Relaxed structures from a DFT study of a vacancy of Te beside a vacancy of Te in the same plane in free-standing monolayer 2H-WTe2

They can include metastable forms and reference structures, such as a clean host or a free molecule. Learned potentials proposed many of the starting structures, and made any amorphous part.

A slab (Te70W36, charge +2), relaxed in r2SCAN+rVV10:
106
Lattice="21.2283 0 0 -10.6142 18.3843 0 0 0 20" pbc="T T F"
Te 0.117 1.971 7.974
Te -8.667 17.249 8.044
Te 3.628 2.037 8.111
Te 17.514 1.997 8.247
Te -3.479 8.19 8.24
Te -0.024 8.222 8.197
Te 5.187 17.29 8.225
Te 14.088 2.027 8.263
Te 7.09 2.077 8.326
Te 5.267 5.126 8.319
Te 8.841 5.136 8.325
Te 3.511 8.166 8.327
Te 14.183 8.173 8.337
Te -5.291 11.211 8.34
Te -1.751 11.245 8.332
Te 5.319 11.228 8.34
Te 12.379 11.227 8.319
Te -7.04 14.247 8.282
Te -3.498 14.288 8.299
Te 0.01 14.299 8.322
Te 3.535 14.267 8.342
Te 7.084 14.319 8.34
Te 10.612 14.317 8.304
Te -5.222 17.344 8.27
Te -1.738 17.364 8.286
Te 8.858 17.461 8.332
Te 10.613 2.076 8.364
Te 1.605 5.089 8.377
Te 12.41 5.122 8.356
Te 7.061 8.171 8.371
Te 10.622 8.173 8.371
Te 1.781 11.224 8.354
Te 8.842 11.242 8.351
Te 1.754 17.364 8.364
Te 16.087 5.129 8.471
W 1.817 2.753 9.897
W -10.209 18.371 9.874
W 3.53 0.033 9.975
W 19.547 1.517 9.98
W -8.806 15.371 10.043
W 7.124 0.002 10.09
W 10.577 0.005 10.135
W 14.185 0.031 10.135
W 15.787 2.933 10.14
W 5.211 3.043 10.08
W 8.831 3.123 10.137
Te -1.713 4.274 10.14
W 3.498 6.131 10.107
W 7.058 6.096 10.143
W 14.163 6.17 10.149
W -3.211 6.384 10.135
W -0.29 6.402 10.068
W -5.234 9.148 10.134
W 1.703 9.141 10.126
W -1.746 9.162 10.125
W 5.263 9.196 10.15
W 12.421 9.211 10.145
W 3.562 12.238 10.147
W 14.145 12.245 10.115
W -3.523 12.264 10.121
W 0.007 12.267 10.134
W 7.072 12.277 10.148
W 10.632 12.282 10.126
W -5.286 15.299 10.076
W -1.757 15.342 10.117
W 1.769 15.293 10.138
W 5.297 15.346 10.131
W 8.869 15.387 10.098
W 6.787 18.312 10.093
W 12.438 3.064 10.152
W 10.61 6.108 10.155
W 8.843 9.207 10.155
Te 1.533 4.916 11.673
Te 8.987 17.64 11.731
Te 16.092 5.119 11.811
Te -5.317 17.384 11.824
Te 3.439 1.985 11.884
Te 17.632 1.997 11.928
Te 7.025 2.056 11.882
Te 10.598 2.065 11.923
Te 5.227 5.075 11.908
Te 3.483 8.128 11.933
Te 7.052 8.161 11.933
Te 10.629 8.179 11.936
Te 14.192 8.184 11.949
Te -5.298 11.233 11.908
Te -1.76 11.243 11.923
Te 1.769 11.209 11.92
Te 8.859 11.265 11.939
Te 12.389 11.256 11.941
Te -7.07 14.319 11.877
Te -3.536 14.314 11.909
Te -0.009 14.305 11.938
Te 3.541 14.28 11.939
Te 7.116 14.363 11.918
Te 10.649 14.377 11.882
Te -8.761 17.415 11.878
Te -1.783 17.368 11.943
Te 1.754 17.365 11.911
Te 14.108 2.015 12.026
Te 8.826 5.122 11.969
Te 12.415 5.12 11.952
Te -0.028 8.148 12.014
Te -3.476 8.198 12.022
Te 5.318 11.231 11.96
Te 5.232 17.312 12.014

A slab (Te70W36, charge +2), relaxed in r2SCAN+rVV10:
106
Lattice="21.2283 0 0 -10.6142 18.3843 0 0 0 20" pbc="T T F"
Te 0.038 2.02 7.975
Te 1.814 5.09 7.96
Te 3.579 2.015 8.107
Te 5.378 5.111 8.164
Te 8.88 5.099 8.248
Te 15.884 5.104 8.211
Te -3.556 8.199 8.211
Te 3.537 8.235 8.164
Te -7.055 14.267 8.247
Te -8.816 17.295 8.171
Te -5.266 17.324 8.247
Te 8.786 17.328 8.157
Te 7.127 2.022 8.256
Te 10.649 2.036 8.315
Te 14.204 2.052 8.326
Te 7.074 8.184 8.337
Te 10.596 8.18 8.345
Te 14.133 8.178 8.319
Te -1.752 11.18 8.325
Te 1.764 11.205 8.336
Te 8.828 11.241 8.302
Te -3.517 14.267 8.322
Te 3.547 14.291 8.316
Te 10.597 14.29 8.331
Te -1.728 17.336 8.276
Te 5.329 17.379 8.334
Te 12.395 5.117 8.393
Te -5.311 11.212 8.387
Te 5.305 11.239 8.356
Te 12.362 11.241 8.352
Te 0.017 14.269 8.357
Te 7.071 14.294 8.364
Te 1.801 17.359 8.363
Te 17.851 2.175 8.511
Te -0.039 7.957 8.505
W 1.654 3.143 9.756
Te -1.689 5.051 9.786
W 21.149 0.034 9.867
W 3.468 6.164 9.867
W 3.525 0.026 9.96
W 5.266 3.066 9.96
W 14.206 0.036 10.146
W 12.424 3.016 10.135
W 8.857 3.093 10.082
W 7.103 6.077 10.052
W 10.544 6.124 10.13
W 14.246 6.173 10.141
W 17.337 6.328 10.077
W 1.804 9.122 10.101
W 5.213 9.138 10.103
W 15.926 9.087 10.141
W 8.837 9.241 10.135
W 12.391 9.178 10.144
W -3.48 12.231 10.134
W -0.008 12.193 10.145
W 7.107 12.229 10.15
W 10.559 12.243 10.135
W -7.101 12.312 10.13
W 3.527 12.267 10.139
W -8.795 15.307 10.052
W -5.335 15.3 10.081
W -1.768 15.334 10.12
W 1.808 15.29 10.143
W 5.286 15.326 10.139
W 8.852 15.431 10.103
W -3.508 18.357 10.059
W -0.019 18.381 10.12
W 7.153 18.376 10.104
W 15.878 3.213 10.153
W -1.919 9.149 10.151
W -1.235 2.281 10.331
W 0.941 6.039 10.319
Te 3.378 2.13 11.665
Te 5.172 5.093 11.746
Te -8.902 17.478 11.739
Te 7.013 2.058 11.812
Te -5.353 17.404 11.821
Te 10.595 2.047 11.911
Te 17.785 2.13 11.933
Te 8.796 5.083 11.933
Te 12.385 5.114 11.884
Te -0.03 8.028 11.929
Te 3.46 8.008 11.9
Te 7.036 8.123 11.867
Te 10.583 8.168 11.933
Te -5.314 11.223 11.888
Te 1.774 11.165 11.923
Te 5.29 11.19 11.916
Te 12.367 11.258 11.926
Te -7.082 14.347 11.932
Te -3.554 14.307 11.903
Te -0.001 14.28 11.917
Te 7.106 14.331 11.909
Te 10.631 14.353 11.873
Te -1.788 17.37 11.925
Te 1.781 17.369 11.912
Te 5.367 17.389 11.928
Te 8.947 17.509 11.909
Te 14.187 2.057 11.966
Te 0.357 3.873 12.021
Te 15.939 5.13 12.04
Te -3.55 8.14 12.038
Te 14.133 8.179 11.968
Te -1.764 11.191 11.965
Te 8.836 11.236 11.984
Te 3.551 14.288 11.966

A slab (Te70W36, charge +2, net moment 2 μB), relaxed in r2SCAN+rVV10:
106
Lattice="21.2283 0 0 -10.6142 18.3843 0 0 0 20" pbc="T T F"
Te 0.115 1.979 7.927
Te -8.655 17.24 8.069
Te 3.627 2.041 8.202
Te 17.498 1.988 8.231
Te -0.037 8.228 8.24
Te 5.186 17.284 8.249
Te 14.081 2.028 8.273
Te 7.098 2.068 8.332
Te -3.482 8.21 8.269
Te 12.376 11.235 8.35
Te -7.033 14.253 8.319
Te -3.495 14.286 8.325
Te 10.611 14.32 8.335
Te -5.206 17.335 8.289
Te -1.734 17.364 8.33
Te 8.866 17.464 8.341
Te 10.614 2.079 8.401
Te 5.242 5.123 8.359
Te 8.826 5.138 8.376
Te 12.411 5.126 8.367
Te 3.493 8.151 8.377
Te 7.05 8.167 8.404
Te 10.614 8.178 8.415
Te 14.179 8.184 8.365
Te -5.294 11.221 8.377
Te 1.778 11.218 8.391
Te 5.312 11.217 8.396
Te 8.839 11.246 8.381
Te -1.754 11.257 8.365
Te 0.015 14.298 8.365
Te 3.535 14.264 8.366
Te 7.081 14.316 8.363
Te 1.759 17.359 8.377
Te 1.55 5.062 8.491
Te 16.08 5.144 8.482
W 0.421 0.033 9.866
W 19.561 1.561 9.934
W 1.752 2.66 9.979
W -7.044 18.373 10.01
W 7.116 0.014 10.123
W 15.783 2.946 10.139
W 5.289 3.052 10.127
Te -1.704 4.287 10.117
W -0.332 6.439 10.13
W -5.267 15.303 10.11
W -8.805 15.369 10.074
W 8.862 15.391 10.12
W 6.802 18.32 10.095
W 14.174 0.032 10.152
W 8.805 3.104 10.169
W 12.45 3.081 10.172
W 3.49 6.128 10.169
W 7.028 6.105 10.188
W 10.625 6.099 10.186
W 14.151 6.175 10.17
W -3.21 6.398 10.154
W 1.698 9.145 10.176
W -5.241 9.155 10.165
W -1.756 9.188 10.164
W 5.261 9.166 10.196
W 8.82 9.216 10.192
W 12.423 9.221 10.177
W 3.547 12.248 10.186
W -3.522 12.275 10.157
W 0.007 12.261 10.172
W 7.081 12.283 10.182
W 10.628 12.283 10.159
W 14.14 12.252 10.15
W -1.765 15.335 10.151
W 1.785 15.304 10.169
W 5.294 15.337 10.157
W -0.011 18.382 10.164
Te 1.483 4.899 11.725
Te 9.002 17.668 11.724
Te 16.094 5.122 11.822
Te 3.479 1.974 11.905
Te 7.047 2.04 11.949
Te 17.651 2.013 11.905
Te 10.61 2.07 11.94
Te -5.302 11.239 11.94
Te -7.069 14.328 11.909
Te 10.642 14.388 11.908
Te -8.776 17.431 11.894
Te -5.3 17.37 11.872
Te 1.771 17.369 11.949
Te 14.125 2.022 12.039
Te 5.221 5.069 11.969
Te 8.825 5.119 11.989
Te 12.426 5.119 11.989
Te 3.468 8.125 11.99
Te 7.05 8.159 11.985
Te 10.626 8.18 11.959
Te 14.19 8.185 11.979
Te 1.766 11.215 11.967
Te 5.315 11.23 11.985
Te -1.766 11.257 11.966
Te 8.858 11.273 11.979
Te 12.385 11.263 11.977
Te -3.533 14.315 11.954
Te -0.001 14.311 11.964
Te 3.546 14.289 11.978
Te 7.117 14.374 11.951
Te 5.247 17.326 12.021
Te -1.773 17.372 11.963
Te -3.483 8.2 12.052
Te -0.043 8.176 12.073

A slab (Te70W36, net moment 2 μB), relaxed in r2SCAN+rVV10:
106
Lattice="21.2283 0 0 -10.6142 18.3843 0 0 0 20" pbc="T T F"
Te 0.11 1.994 7.948
Te 3.629 2.043 8.149
Te -8.663 17.249 8.069
Te 17.494 1.971 8.247
Te -0.033 8.243 8.224
Te 14.075 2.012 8.284
Te 7.09 2.076 8.347
Te -3.47 8.236 8.261
Te 12.381 11.23 8.347
Te -7.039 14.254 8.309
Te -3.502 14.295 8.323
Te 0.009 14.303 8.345
Te 10.605 14.321 8.325
Te -5.214 17.344 8.272
Te 5.182 17.273 8.253
Te -1.74 17.366 8.322
Te 8.871 17.464 8.342
Te 10.608 2.069 8.374
Te 1.561 5.075 8.447
Te 5.253 5.126 8.351
Te 8.843 5.133 8.368
Te 12.429 5.114 8.379
Te 3.498 8.152 8.376
Te 7.057 8.168 8.403
Te 10.626 8.171 8.392
Te 14.193 8.169 8.37
Te -5.291 11.225 8.358
Te 1.779 11.227 8.382
Te 5.314 11.225 8.373
Te 8.842 11.241 8.384
Te -1.751 11.275 8.355
Te 3.523 14.265 8.368
Te 7.078 14.32 8.363
Te 1.742 17.354 8.373
Te 16.148 5.143 8.482
W 0.414 0.039 9.869
W 19.557 1.569 9.95
W 1.794 2.706 9.934
W 3.569 0.009 9.993
W 7.107 0 10.111
W 15.772 2.955 10.141
W 5.235 3.051 10.107
Te -1.701 4.29 10.118
W 3.483 6.109 10.147
W -3.163 6.431 10.145
W -0.323 6.444 10.107
W 14.153 12.249 10.138
W -3.528 12.277 10.145
W 10.634 12.289 10.148
W -5.282 15.319 10.095
W -1.758 15.335 10.14
W -8.81 15.365 10.062
W 8.866 15.393 10.114
W 6.816 18.309 10.092
W 3.539 18.375 10.149
W 10.588 0.009 10.156
W 8.836 3.098 10.16
W 12.412 3.05 10.167
W 7.045 6.096 10.172
W 10.628 6.116 10.176
W 14.204 6.151 10.162
W -5.228 9.178 10.155
W -1.741 9.212 10.151
W 1.695 9.158 10.16
W 5.263 9.195 10.182
W 8.849 9.199 10.181
W 12.417 9.21 10.166
W 3.554 12.24 10.175
W 0.007 12.28 10.16
W 7.07 12.28 10.173
W 1.756 15.302 10.162
W 5.284 15.328 10.153
Te 1.483 4.901 11.703
Te 9.009 17.662 11.723
Te 16.154 5.127 11.81
Te 3.451 1.978 11.901
Te 17.636 2.003 11.898
Te 7.029 2.05 11.908
Te 5.222 5.068 11.945
Te -5.299 11.245 11.936
Te -7.072 14.329 11.891
Te -3.542 14.325 11.93
Te 7.114 14.372 11.938
Te 10.642 14.388 11.9
Te -8.764 17.428 11.876
Te -5.313 17.383 11.859
Te 1.748 17.362 11.941
Te 14.109 2.006 12.022
Te 10.6 2.059 11.952
Te 8.836 5.116 11.976
Te 12.441 5.11 11.96
Te 3.473 8.12 11.956
Te -3.467 8.228 12.041
Te 7.054 8.158 11.959
Te 10.637 8.174 11.961
Te 14.203 8.172 11.954
Te 1.766 11.219 11.95
Te 5.316 11.234 11.984
Te -1.763 11.273 11.952
Te 8.861 11.266 11.956
Te 12.392 11.258 11.958
Te -0.011 14.313 11.964
Te 3.532 14.285 11.961
Te 5.241 17.313 12.012
Te -1.784 17.373 11.951
Te -0.036 8.181 12.052

A slab (Te70W36), relaxed in r2SCAN+rVV10:
106
Lattice="21.2283 0 0 -10.6142 18.3843 0 0 0 20" pbc="T T F"
Te 0.069 2.02 7.935
Te 1.824 5.058 7.935
Te 3.587 2.015 8.22
Te 5.382 5.095 8.206
Te -8.799 17.306 8.207
Te 7.137 2.015 8.293
Te 8.872 5.096 8.337
Te 15.855 5.113 8.266
Te -3.578 8.227 8.264
Te 3.533 8.204 8.266
Te 1.758 11.209 8.35
Te -7.054 14.282 8.338
Te -5.254 17.325 8.294
Te 8.813 17.349 8.266
Te 10.653 2.037 8.366
Te 14.2 2.054 8.379
Te 12.384 5.12 8.424
Te 7.075 8.179 8.361
Te 10.596 8.184 8.392
Te 14.118 8.191 8.369
Te -5.319 11.228 8.425
Te -1.756 11.189 8.379
Te 5.299 11.241 8.381
Te 8.827 11.245 8.37
Te 12.363 11.245 8.391
Te -3.514 14.269 8.365
Te 0.015 14.271 8.396
Te 3.544 14.295 8.375
Te 7.066 14.302 8.38
Te 10.606 14.296 8.362
Te -1.728 17.339 8.357
Te 1.801 17.364 8.395
Te 5.324 17.385 8.351
Te 17.848 2.191 8.506
Te -0.051 7.96 8.506
W 1.602 3.16 9.807
Te -1.748 5.097 9.783
W 0.01 0.099 9.926
W 3.46 6.067 9.925
W 5.339 3.088 10.02
W -7.082 18.346 10.02
W 17.713 0.033 10.127
W 8.855 3.056 10.139
W 7.067 6.101 10.107
W 17.321 6.343 10.113
W 1.751 9.157 10.126
W 5.261 9.16 10.139
W -8.827 15.343 10.107
W -5.295 15.316 10.139
W 8.848 15.375 10.139
W -3.525 18.377 10.117
W 10.626 0.002 10.171
W 14.208 0.018 10.181
W 12.417 3.036 10.183
W 15.893 3.204 10.185
W 10.572 6.135 10.181
W 14.202 6.178 10.187
W -1.906 9.148 10.185
W 15.902 9.124 10.187
W 8.824 9.217 10.177
W 12.378 9.196 10.193
W -3.497 12.243 10.183
W 0.012 12.198 10.18
W 3.515 12.244 10.17
W 7.075 12.257 10.182
W 10.583 12.261 10.177
W 14.123 12.29 10.181
W -1.766 15.309 10.171
W 1.791 15.308 10.182
W 5.306 15.344 10.17
W -1.164 2.345 10.267
W 0.927 5.965 10.267
Te 3.372 2.14 11.652
Te 5.177 5.088 11.826
Te -8.895 17.487 11.827
Te 7.024 2.053 11.893
Te 17.854 2.165 11.936
Te 12.38 5.116 11.949
Te -0.026 7.969 11.935
Te 3.457 8.013 11.866
Te 7.031 8.131 11.93
Te -5.317 11.234 11.949
Te 10.626 14.357 11.929
Te -5.342 17.404 11.893
Te 8.941 17.509 11.867
Te 10.609 2.047 11.965
Te 14.199 2.055 11.988
Te 8.793 5.087 11.952
Te 10.578 8.177 11.982
Te 14.124 8.187 12.011
Te -1.757 11.189 11.988
Te 1.77 11.161 11.968
Te 5.284 11.198 11.955
Te 8.825 11.246 11.994
Te 12.36 11.263 11.983
Te -3.545 14.302 11.966
Te 0.006 14.273 11.962
Te 3.554 14.289 11.975
Te 7.096 14.336 11.956
Te -7.085 14.356 11.952
Te -1.779 17.369 11.952
Te 1.795 17.37 11.963
Te 5.371 17.398 11.968
Te 0.319 3.901 12.063
Te 15.928 5.13 12.064
Te -3.555 8.155 12.065

A slab (Te70W36, net moment 2 μB), relaxed in r2SCAN+rVV10:
106
Lattice="21.2283 0 0 -10.6142 18.3843 0 0 0 20" pbc="T T F"
Te 0.058 2.012 7.961
Te 1.825 5.073 7.961
Te 3.586 2.016 8.149
Te 5.386 5.107 8.184
Te 15.868 5.112 8.248
Te 3.536 8.221 8.226
Te -8.803 17.294 8.181
Te 8.801 17.341 8.222
Te 7.131 2.022 8.27
Te 10.652 2.037 8.343
Te 8.883 5.1 8.307
Te -3.567 8.219 8.251
Te 7.078 8.182 8.345
Te 1.76 11.21 8.344
Te -7.05 14.27 8.305
Te -3.512 14.272 8.344
Te 10.606 14.292 8.342
Te -5.26 17.328 8.268
Te -1.726 17.34 8.325
Te 5.325 17.384 8.341
Te 14.201 2.059 8.374
Te 12.382 5.116 8.384
Te 10.603 8.18 8.371
Te 14.137 8.181 8.39
Te -5.314 11.234 8.383
Te -1.757 11.188 8.374
Te 5.305 11.237 8.376
Te 8.834 11.242 8.358
Te 12.371 11.242 8.371
Te 0.019 14.272 8.377
Te 3.55 14.293 8.362
Te 7.074 14.301 8.376
Te 1.803 17.362 8.377
Te 17.857 2.186 8.506
Te -0.042 7.956 8.506
Te -1.668 5.044 9.736
W 1.645 3.136 9.779
W -0.012 0.07 9.884
W 3.468 6.104 9.888
W 3.527 0.007 9.983
W 5.296 3.072 9.985
W 10.62 0 10.147
W 17.725 0.022 10.118
W 8.852 3.066 10.111
W 7.088 6.099 10.081
W 17.373 6.312 10.09
W 5.25 9.142 10.124
W 1.767 9.151 10.119
W -8.814 15.324 10.079
W -5.305 15.317 10.11
W -1.764 15.318 10.147
W 8.863 15.397 10.121
W -3.522 18.376 10.085
W 14.205 0.013 10.166
W 12.402 3.053 10.161
W 15.915 3.2 10.167
W 10.583 6.127 10.159
W 14.191 6.112 10.165
W -1.886 9.136 10.169
W -5.274 9.172 10.166
W 8.83 9.209 10.161
W 12.361 9.206 10.174
W -3.518 12.247 10.161
W 0.015 12.207 10.168
W 3.519 12.245 10.16
W -7.088 12.286 10.158
W 7.085 12.251 10.172
W 10.592 12.263 10.16
W 1.792 15.308 10.166
W 5.309 15.346 10.159
W -1.218 2.311 10.307
W 0.924 6.026 10.307
Te 3.379 2.134 11.667
Te 5.178 5.089 11.779
Te -8.893 17.482 11.776
Te 10.602 2.047 11.938
Te 7.013 2.058 11.852
Te 8.8 5.084 11.934
Te 12.376 5.111 11.946
Te 3.451 8.004 11.878
Te 7.036 8.125 11.911
Te -5.313 11.242 11.947
Te 5.289 11.189 11.939
Te -3.547 14.311 11.937
Te 0.004 14.28 11.947
Te 7.11 14.341 11.936
Te -7.078 14.351 11.932
Te 10.635 14.358 11.91
Te -5.352 17.411 11.852
Te -1.785 17.374 11.93
Te 1.789 17.372 11.946
Te 8.949 17.524 11.876
Te 14.194 2.064 11.959
Te 17.821 2.141 11.95
Te 0.342 3.888 12.032
Te 15.94 5.132 12.039
Te -0.019 8.009 11.953
Te -3.551 8.147 12.038
Te 10.587 8.169 11.965
Te 14.143 8.177 11.951
Te -1.766 11.192 11.962
Te 1.771 11.166 11.955
Te 8.838 11.24 11.978
Te 12.372 11.262 11.963
Te 3.556 14.291 11.964
Te 5.369 17.397 11.955

A slab (Te70W36, net moment 4 μB), relaxed in r2SCAN+rVV10:
106
Lattice="21.2283 0 0 -10.6142 18.3843 0 0 0 20" pbc="T T F"
Te 1.851 5.06 7.925
Te 0.059 2.027 7.99
Te 3.594 2.009 8.185
Te 5.364 5.126 8.249
Te -8.808 17.303 8.229
Te 7.119 2.031 8.319
Te 15.85 5.097 8.277
Te -3.565 8.225 8.283
Te 3.567 8.206 8.287
Te -5.264 17.329 8.313
Te 8.804 17.34 8.259
Te 10.638 2.037 8.396
Te 14.178 2.05 8.404
Te 8.865 5.104 8.358
Te 12.36 5.106 8.409
Te 7.081 8.182 8.381
Te 10.604 8.174 8.408
Te -5.315 11.239 8.408
Te -1.758 11.186 8.408
Te 1.763 11.181 8.397
Te 5.311 11.249 8.389
Te 8.84 11.24 8.4
Te 12.374 11.243 8.404
Te -7.051 14.274 8.354
Te -3.514 14.269 8.389
Te 0.016 14.265 8.41
Te 3.542 14.286 8.396
Te 7.072 14.302 8.409
Te 10.609 14.295 8.372
Te -1.737 17.338 8.37
Te 1.791 17.355 8.415
Te 5.316 17.381 8.375
Te 17.827 2.178 8.53
Te -0.043 7.958 8.493
Te 14.141 8.171 8.451
W 1.669 3.165 9.79
Te -1.706 5.064 9.774
W -0.024 0.08 9.93
W 3.524 0.006 10.031
W 5.285 3.079 10.035
W 3.467 6.107 9.973
W 17.722 0.013 10.148
W 7.089 6.113 10.144
W 17.329 6.318 10.119
W -8.825 15.326 10.121
W -3.53 18.38 10.132
W 14.193 0.013 10.202
W 8.837 3.071 10.161
W 12.399 3.064 10.203
W 15.882 3.18 10.206
W 10.584 6.12 10.203
W 14.16 6.069 10.205
W -1.875 9.131 10.203
W 1.779 9.098 10.155
W -5.257 9.196 10.203
W 5.29 9.187 10.164
W 8.833 9.198 10.2
W 12.351 9.214 10.211
W -3.528 12.236 10.201
W 0.008 12.206 10.204
W 3.537 12.238 10.194
W -7.084 12.275 10.197
W 7.077 12.251 10.202
W 10.602 12.273 10.194
W -5.304 15.321 10.155
W -1.76 15.311 10.189
W 1.786 15.299 10.202
W 5.3 15.343 10.192
W 8.865 15.391 10.155
W -0.001 18.376 10.19
W -1.235 2.314 10.316
W 0.878 5.97 10.252
Te 3.362 2.143 11.706
Te 5.178 5.089 11.846
Te -8.902 17.487 11.82
Te 7.001 2.061 11.902
Te -0.011 7.942 11.943
Te 3.509 8.031 11.917
Te -5.356 17.412 11.902
Te 8.94 17.514 11.911
Te 10.595 2.044 11.976
Te 14.177 2.052 12.006
Te 17.809 2.138 11.969
Te 0.316 3.87 12.037
Te 8.799 5.087 11.986
Te 12.359 5.105 12.004
Te 7.046 8.144 11.963
Te 10.59 8.168 12.005
Te 14.146 8.169 11.967
Te 1.775 11.138 11.972
Te -5.315 11.244 11.998
Te -1.763 11.182 11.999
Te 5.297 11.209 11.991
Te 8.842 11.244 12.003
Te 12.373 11.264 12.004
Te -7.082 14.349 11.968
Te -3.546 14.303 11.976
Te 0.005 14.271 11.989
Te 3.552 14.283 11.998
Te 7.106 14.34 11.966
Te 10.632 14.359 11.952
Te -1.792 17.368 11.973
Te 1.784 17.362 11.983
Te 5.363 17.393 11.986
Te 15.919 5.12 12.075
Te -3.543 8.147 12.07

A slab (Te70W36), relaxed in r2SCAN+rVV10:
106
Lattice="21.2283 0 0 -10.6142 18.3843 0 0 0 20" pbc="T T F"
Te -0.047 2.015 7.925
Te -1.816 5.08 7.926
Te 17.729 2.065 8.221
Te 3.496 2.078 8.323
Te 1.702 5.069 8.297
Te -3.558 8.14 8.333
Te 0.009 8.117 8.323
Te -8.882 17.362 8.332
Te 7.066 2.063 8.422
Te 10.625 2.062 8.45
Te 14.184 2.065 8.405
Te 5.261 5.124 8.444
Te 12.381 5.116 8.444
Te 15.955 5.144 8.354
Te 3.53 8.123 8.445
Te 14.129 8.17 8.405
Te -5.315 11.23 8.398
Te -1.759 11.246 8.359
Te 1.781 11.216 8.422
Te 12.368 11.226 8.447
Te -7.085 14.295 8.398
Te -3.531 14.303 8.403
Te 0.022 14.306 8.418
Te 3.56 14.299 8.45
Te 7.083 14.293 8.444
Te 10.601 14.28 8.405
Te -5.292 17.366 8.359
Te -1.752 17.379 8.418
Te 1.794 17.378 8.432
Te 5.342 17.38 8.405
Te 8.893 17.374 8.354
Te 8.824 5.116 8.476
Te 7.058 8.161 8.485
Te 10.594 8.166 8.473
Te 5.304 11.212 8.476
Te 8.83 11.22 8.474
W -1.577 3.175 9.787
W 0.021 0.276 10.006
W 1.457 2.93 9.959
W -0.272 5.926 9.96
W -3.289 6.009 10.007
W 3.506 0.025 10.101
W 17.787 0.106 10.113
W 16.061 3.096 10.113
W -1.763 9.152 10.102
W 7.056 0.004 10.196
W 10.632 0.009 10.229
W 14.205 0.031 10.208
W 5.24 3.069 10.188
W 8.831 3.06 10.247
W 12.43 3.075 10.231
W 3.404 6.051 10.207
W 14.195 6.142 10.2
W 1.739 9.132 10.189
W 12.392 9.181 10.246
W 15.923 9.161 10.174
W -3.527 12.235 10.182
W -0.007 12.238 10.196
W 3.527 12.247 10.247
W -7.069 12.261 10.212
W 10.609 12.271 10.246
W -5.32 15.341 10.182
W -1.761 15.325 10.205
W 1.785 15.331 10.229
W 12.357 15.338 10.174
W 5.339 15.356 10.231
W 8.878 15.35 10.2
W 7.027 6.114 10.271
W 10.618 6.123 10.266
W 5.27 9.158 10.271
W 8.831 9.184 10.282
W 7.073 12.263 10.266
Te 18.088 2.273 11.797
Te 3.297 2.072 11.855
Te 1.343 4.861 11.851
Te 16.137 5.116 11.89
Te -0.095 7.948 11.856
Te -3.455 8.029 11.875
Te -8.927 17.506 11.875
Te 8.961 17.545 11.89
Te 7.005 2.039 12.003
Te 10.642 2.051 12.026
Te 14.301 2.097 11.97
Te 5.185 5.067 12.022
Te 12.449 5.108 12.029
Te 3.442 8.085 12.022
Te 14.198 8.157 12.019
Te -5.282 11.203 11.984
Te -1.77 11.159 11.96
Te 1.73 11.176 12.003
Te 12.4 11.245 12.027
Te -7.091 14.337 11.984
Te -3.55 14.293 11.976
Te 0 14.285 12.003
Te 3.558 14.319 12.026
Te 10.625 14.347 12.019
Te 7.11 14.356 12.029
Te -5.373 17.4 11.96
Te -1.782 17.37 12.002
Te 1.815 17.39 12.015
Te 5.429 17.466 11.97
Te 8.826 5.093 12.054
Te 7.042 8.151 12.075
Te 10.627 8.166 12.063
Te 5.285 11.225 12.054
Te 8.847 11.249 12.063

A slab (Te70W36, charge +1, net moment 1 μB), relaxed in r2SCAN+rVV10:
106
Lattice="21.2283 0 0 -10.6142 18.3843 0 0 0 20" pbc="T T F"
Te 0.113 1.984 7.947
Te -8.657 17.242 8.063
Te 3.629 2.037 8.151
Te 17.501 1.982 8.239
Te -0.037 8.23 8.223
Te 5.188 17.283 8.243
Te 14.082 2.026 8.28
Te 5.251 5.123 8.349
Te -3.48 8.205 8.265
Te 12.376 11.23 8.348
Te -7.037 14.25 8.31
Te -3.497 14.29 8.326
Te 0.012 14.299 8.345
Te 10.607 14.319 8.323
Te -5.211 17.341 8.278
Te -1.735 17.365 8.317
Te 8.866 17.462 8.341
Te 7.092 2.075 8.352
Te 10.612 2.075 8.379
Te 8.833 5.136 8.358
Te 12.409 5.125 8.38
Te 3.494 8.148 8.372
Te 7.05 8.166 8.405
Te 10.616 8.175 8.393
Te 14.179 8.179 8.36
Te -5.291 11.216 8.363
Te 1.778 11.222 8.384
Te 5.311 11.221 8.369
Te 8.836 11.241 8.38
Te -1.752 11.258 8.357
Te 3.532 14.264 8.368
Te 7.08 14.316 8.363
Te 1.753 17.361 8.384
Te 1.563 5.066 8.455
Te 16.091 5.138 8.473
W 0.419 0.02 9.865
W 19.562 1.551 9.942
W 1.797 2.691 9.943
W 3.565 0.008 9.997
W 14.183 0.025 10.148
W 5.231 3.049 10.11
W 15.789 2.95 10.14
Te -1.69 4.277 10.12
W -3.201 6.387 10.146
W -0.324 6.434 10.107
W 14.149 12.245 10.14
W -3.525 12.268 10.146
W 10.627 12.289 10.149
W -5.28 15.312 10.098
W -1.751 15.337 10.141
W -8.812 15.363 10.063
W 8.869 15.388 10.115
W 6.801 18.312 10.095
W -3.498 18.38 10.114
W 10.586 0.012 10.157
W 8.839 3.112 10.161
W 12.43 3.061 10.169
W 3.488 6.11 10.15
W 7.044 6.09 10.174
W 10.609 6.114 10.178
W 14.174 6.173 10.165
W 1.691 9.148 10.16
W -5.241 9.156 10.157
W -1.752 9.186 10.152
W 5.254 9.194 10.182
W 8.841 9.204 10.182
W 12.415 9.209 10.168
W 3.559 12.238 10.175
W 0.006 12.273 10.161
W 7.065 12.275 10.173
W 1.767 15.295 10.161
W 5.294 15.344 10.152
Te 1.489 4.897 11.702
Te 9.004 17.66 11.724
Te 16.104 5.12 11.823
Te 3.458 1.973 11.909
Te 7.033 2.05 11.907
Te 17.646 2.005 11.904
Te 10.604 2.065 11.949
Te 5.221 5.066 11.95
Te -5.299 11.235 11.934
Te 1.766 11.215 11.949
Te -7.071 14.325 11.894
Te -3.537 14.319 11.931
Te 7.115 14.369 11.937
Te 10.643 14.385 11.903
Te -8.767 17.424 11.882
Te -5.309 17.379 11.86
Te 1.761 17.368 11.931
Te 14.119 2.018 12.027
Te 8.826 5.118 11.988
Te 12.421 5.12 11.964
Te 3.47 8.119 11.961
Te -3.478 8.198 12.037
Te 7.046 8.157 11.958
Te 10.626 8.178 11.962
Te 14.19 8.183 11.968
Te 5.313 11.23 11.988
Te -1.763 11.256 11.951
Te 8.855 11.267 11.96
Te 12.386 11.259 11.96
Te -0.006 14.309 11.965
Te 3.541 14.285 11.961
Te 5.245 17.321 12.023
Te -1.778 17.371 11.958
Te -0.039 8.17 12.053
